Relaxed surfaces of NiPb (P4/nmm)

Miller indices refer to the conventional cell with roughly a = 3.5 Å, c = 68.5 Å. A slab's termination, or an adsorbate's site, needn't be the most stable one. Unless it was free, the lattice is the bulk crystal's, which may come from another functional.

A (001) slab (20 Ni and 20 Pb atoms), relaxed in r2SCAN:
40
Lattice="3.4873 0 0 0 3.4873 0 0 0 79.9279" pbc="T T F"
Pb 2.616 2.616 7.222
Ni 2.616 0.872 9.312
Ni 0.872 2.616 9.312
Ni 0.872 0.872 11
Ni 2.616 2.616 11.028
Ni 2.616 0.872 12.754
Ni 0.872 2.616 12.754
Ni 0.872 0.872 14.497
Ni 2.616 2.616 14.487
Ni 2.616 0.872 16.197
Ni 0.872 2.616 16.197
Pb 2.616 2.616 18.295
Pb 0.872 0.872 20.988
Pb 2.616 2.616 23.448
Pb 0.872 0.872 26.035
Pb 2.616 2.616 28.545
Pb 0.872 0.872 31.116
Pb 2.616 2.616 33.622
Pb 0.872 0.872 36.175
Pb 2.616 2.616 38.696
Pb 0.872 0.872 41.232
Pb 2.616 2.616 43.753
Pb 0.872 0.872 46.306
Pb 2.616 2.616 48.812
Pb 0.872 0.872 51.383
Pb 2.616 2.616 53.893
Pb 0.872 0.872 56.48
Pb 2.616 2.616 58.94
Pb 0.872 0.872 61.633
Ni 2.616 0.872 63.731
Ni 0.872 2.616 63.731
Ni 0.872 0.872 65.441
Ni 2.616 2.616 65.431
Ni 2.616 0.872 67.174
Ni 0.872 2.616 67.174
Ni 0.872 0.872 68.9
Ni 2.616 2.616 68.928
Ni 2.616 0.872 70.616
Ni 0.872 2.616 70.616
Pb 0.872 0.872 72.706
